Relaxed structures: Pm-3m RuAl(111) on P63/mmc Ru(0001)

3 cells of RuAl(111) on 7 of Ru(0001), with [1-21] along [5-4-10]; the film is strained by −2.1% and −2.1% in the plane and +1.7% along its normal. The learned potential PET-MAD placed the film on the substrate, for up to three pairs of terminations. DFT then relaxed up to 6 Å on each side of the interface, with the rest of the substrate held and the rest of the film rigid, and the same atoms of each slab alone.

The interface (21 Al and 63 Ru atoms), relaxed in r2SCAN+rVV10:
84
Lattice="-1.3496 7.0126 0 -5.3983 -4.6751 0 0 0 38.4" pbc="T T F"
Ru -5.397 -3.118 7.401
Ru -4.048 -0.78 7.401
Ru -1.349 -0.78 7.401
Ru -5.397 1.557 7.401
Ru -2.698 1.557 7.401
Ru -4.048 3.895 7.401
Ru -1.349 3.895 7.401
Ru -5.398 -1.558 9.454
Ru -2.699 -1.558 9.454
Ru -4.049 0.779 9.454
Ru -1.349 0.78 9.454
Ru -5.398 3.117 9.454
Ru -2.699 3.117 9.454
Ru -1.349 5.455 9.454
Ru -5.399 -3.118 11.605
Ru -4.049 -0.78 11.605
Ru -1.35 -0.78 11.605
Ru -5.399 1.557 11.605
Ru -2.7 1.557 11.605
Ru -4.049 3.895 11.605
Ru -1.35 3.895 11.605
Ru -5.397 -1.551 13.737
Ru -2.706 -1.564 13.741
Ru -1.365 0.778 13.739
Ru -5.397 3.105 13.738
Ru -2.698 3.112 13.742
Ru -1.353 5.46 13.741
Ru -4.052 0.778 13.755
Ru -5.399 -3.118 15.787
Ru -4.036 -0.762 15.878
Ru -1.372 -0.777 15.867
Ru -5.39 1.534 15.881
Ru -2.725 1.557 15.88
Ru -4.044 3.875 15.866
Ru -1.339 3.909 15.865
Ru -5.378 -1.597 17.885
Ru -1.331 0.823 17.887
Ru -5.449 3.113 17.887
Ru -2.733 -1.597 17.972
Ru -2.655 3.104 17.97
Ru -1.369 5.498 17.97
Ru -4.052 0.779 18.523
Ru -6.17 -0.626 20.005
Ru -1.782 -0.349 20.003
Ru -4.207 3.317 20.002
Al -3.906 -1.498 20.464
Al -6.099 1.788 20.46
Al -2.155 2.048 20.47
Ru -4.053 0.778 21.434
Ru -5.401 -3.119 21.521
Ru -2.709 4.677 21.478
Al -5.813 -0.79 22.52
Al -1.817 0.04 22.521
Al -4.531 3.085 22.521
Ru -3.582 -1.56 23.234
Ru -6.315 1.539 23.232
Ru -2.264 2.356 23.234
Al -5.403 -3.117 24.147
Al -4.053 0.779 24.147
Al -2.704 4.674 24.178
Ru -5.846 -0.783 25.035
Ru -1.804 0.006 25.035
Ru -4.509 3.112 25.036
Al -3.605 -1.559 25.903
Al -6.304 1.558 25.903
Al -2.255 2.337 25.903
Ru -5.404 -3.118 26.767
Ru -4.055 0.778 26.767
Ru -2.705 4.674 26.767
Al -5.854 -0.78 27.639
Al -1.805 -0.001 27.639
Al -4.504 3.116 27.639
Ru -3.604 -1.559 28.506
Ru -6.303 1.557 28.506
Ru -2.255 2.337 28.506
Al -5.403 -3.118 29.346
Al -4.054 0.777 29.346
Al -2.704 4.673 29.346
Ru -5.853 -0.782 30.295
Ru -1.804 -0.003 30.295
Ru -4.503 3.114 30.295
Al -3.603 -1.561 31.026
Al -6.302 1.555 31.026
Al -2.253 2.335 31.026

The strained slab of Pm-3m RuAl(111) alone (21 Al and 21 Ru atoms), relaxed in r2SCAN+rVV10:
42
Lattice="-1.3496 7.0126 0 -5.3983 -4.6751 0 0 0 25.6" pbc="T T F"
Ru -5.85 -0.786 7.218
Ru -1.801 -0.006 7.218
Ru -4.5 3.11 7.218
Al -3.601 -1.564 8.007
Al -6.3 1.552 8.007
Al -2.252 2.332 8.007
Ru -5.402 -3.122 8.815
Ru -4.052 0.774 8.815
Ru -2.703 4.67 8.815
Al -5.853 -0.784 9.723
Al -1.804 -0.005 9.723
Al -4.503 3.112 9.723
Ru -3.605 -1.563 10.588
Ru -6.304 1.554 10.588
Ru -2.255 2.333 10.588
Al -5.403 -3.122 11.447
Al -4.053 0.774 11.447
Al -2.704 4.67 11.447
Ru -5.852 -0.784 12.306
Ru -1.803 -0.005 12.306
Ru -4.502 3.112 12.306
Al -3.603 -1.563 13.21
Al -6.302 1.554 13.21
Al -2.253 2.333 13.21
Ru -5.402 -3.122 14.074
Ru -4.053 0.774 14.074
Ru -2.703 4.67 14.074
Al -5.852 -0.785 14.945
Al -1.803 -0.005 14.945
Al -4.502 3.111 14.945
Ru -3.603 -1.564 15.812
Ru -6.302 1.553 15.812
Ru -2.253 2.332 15.812
Al -5.401 -3.123 16.652
Al -4.052 0.773 16.652
Al -2.702 4.669 16.652
Ru -5.851 -0.786 17.602
Ru -1.803 -0.007 17.602
Ru -4.502 3.11 17.602
Al -3.601 -1.566 18.332
Al -6.3 1.551 18.332
Al -2.251 2.33 18.332

The interface (21 Al and 63 Ru atoms), relaxed in r2SCAN+rVV10:
84
Lattice="-1.3496 7.0126 0 -5.3983 -4.6751 0 0 0 38.4" pbc="T T F"
Ru -5.397 -3.118 7.43
Ru -4.048 -0.78 7.43
Ru -1.349 -0.78 7.43
Ru -5.397 1.557 7.43
Ru -2.698 1.557 7.43
Ru -4.048 3.895 7.43
Ru -1.349 3.895 7.43
Ru -5.398 -1.558 9.483
Ru -2.699 -1.558 9.483
Ru -4.049 0.779 9.483
Ru -1.349 0.78 9.483
Ru -5.398 3.117 9.483
Ru -2.699 3.117 9.483
Ru -1.349 5.455 9.483
Ru -5.399 -3.118 11.634
Ru -4.049 -0.78 11.634
Ru -1.35 -0.78 11.634
Ru -5.399 1.557 11.634
Ru -2.7 1.557 11.634
Ru -4.049 3.895 11.634
Ru -1.35 3.895 11.634
Ru -2.711 -1.566 13.773
Ru -5.408 -1.55 13.773
Ru -4.042 0.777 13.773
Ru -1.362 0.782 13.775
Ru -5.395 3.122 13.773
Ru -2.703 3.116 13.808
Ru -1.354 5.444 13.774
Ru -5.404 -3.097 15.862
Ru -4.054 -0.78 15.884
Ru -1.37 -0.794 15.862
Ru -5.382 1.551 15.861
Ru -2.695 1.579 15.932
Ru -4.039 3.879 15.931
Ru -1.375 3.889 15.932
Ru -1.274 0.777 17.923
Ru -5.443 3.05 17.923
Ru -1.392 5.522 17.919
Ru -5.375 -1.596 17.952
Ru -2.686 -1.516 17.951
Ru -4.1 0.775 17.952
Ru -2.701 3.118 18.526
Al -3.515 -2.855 19.974
Al -6.121 -0.202 19.973
Al -2.521 0.73 19.974
Ru -4.635 1.704 20.453
Ru -0.51 2.154 20.453
Ru -2.963 5.503 20.45
Al -2.704 3.121 21.507
Al -4.053 -0.775 21.622
Al -0.004 0.004 21.68
Ru -3.591 -3.085 22.397
Ru -6.286 -0.021 22.395
Ru -2.283 0.781 22.396
Al -1.79 -1.55 23.27
Al -4.515 1.573 23.267
Al -0.459 2.327 23.27
Ru -2.705 3.12 24.142
Ru -4.053 -0.774 24.186
Ru -0.004 0.004 24.182
Al -3.597 -3.111 25.012
Al -2.257 0.79 25.012
Al -0.91 4.673 25.012
Ru -1.806 -1.553 25.922
Ru -4.505 1.564 25.922
Ru -0.456 2.343 25.922
Al -4.055 -0.774 26.795
Al -0.006 0.005 26.795
Al -2.705 3.122 26.795
Ru -3.604 -3.112 27.636
Ru -2.254 0.784 27.636
Ru -0.905 4.68 27.636
Al -1.805 -1.553 28.508
Al -4.504 1.563 28.508
Al -0.455 2.343 28.508
Ru -4.056 -0.775 29.427
Ru -0.007 0.004 29.427
Ru -2.706 3.121 29.427
Al -3.605 -3.113 30.237
Al -2.255 0.783 30.237
Al -0.906 4.679 30.237
Ru -1.805 -1.556 30.985
Ru -4.504 1.561 30.985
Ru -0.455 2.34 30.985

The strained slab of Pm-3m RuAl(111) alone (21 Al and 21 Ru atoms), relaxed in r2SCAN+rVV10:
42
Lattice="-1.3496 7.0126 0 -5.3983 -4.6751 0 0 0 25.6" pbc="T T F"
Al -3.616 -3.113 7.263
Al -2.254 0.785 7.263
Al -0.913 4.69 7.263
Ru -1.811 -1.555 7.969
Ru -4.502 1.563 7.969
Ru -0.459 2.349 7.969
Al -4.058 -0.772 8.945
Al -0.009 0.007 8.939
Al -2.708 3.123 8.945
Ru -3.609 -3.111 9.769
Ru -2.257 0.785 9.769
Ru -0.909 4.683 9.769
Al -1.81 -1.552 10.627
Al -4.508 1.565 10.627
Al -0.46 2.345 10.627
Ru -4.058 -0.773 11.516
Ru -0.009 0.006 11.515
Ru -2.708 3.123 11.516
Al -3.608 -3.111 12.364
Al -2.258 0.785 12.364
Al -0.909 4.681 12.364
Ru -1.809 -1.552 13.271
Ru -4.508 1.564 13.271
Ru -0.46 2.343 13.271
Al -4.058 -0.774 14.143
Al -0.009 0.005 14.143
Al -2.708 3.122 14.143
Ru -3.607 -3.111 14.985
Ru -2.258 0.785 14.985
Ru -0.908 4.681 14.985
Al -1.808 -1.553 15.857
Al -4.507 1.564 15.857
Al -0.459 2.343 15.857
Ru -4.059 -0.775 16.776
Ru -0.01 0.005 16.776
Ru -2.709 3.121 16.776
Al -3.608 -3.112 17.586
Al -2.259 0.783 17.586
Al -0.909 4.679 17.586
Ru -1.808 -1.555 18.334
Ru -4.507 1.561 18.334
Ru -0.458 2.341 18.334
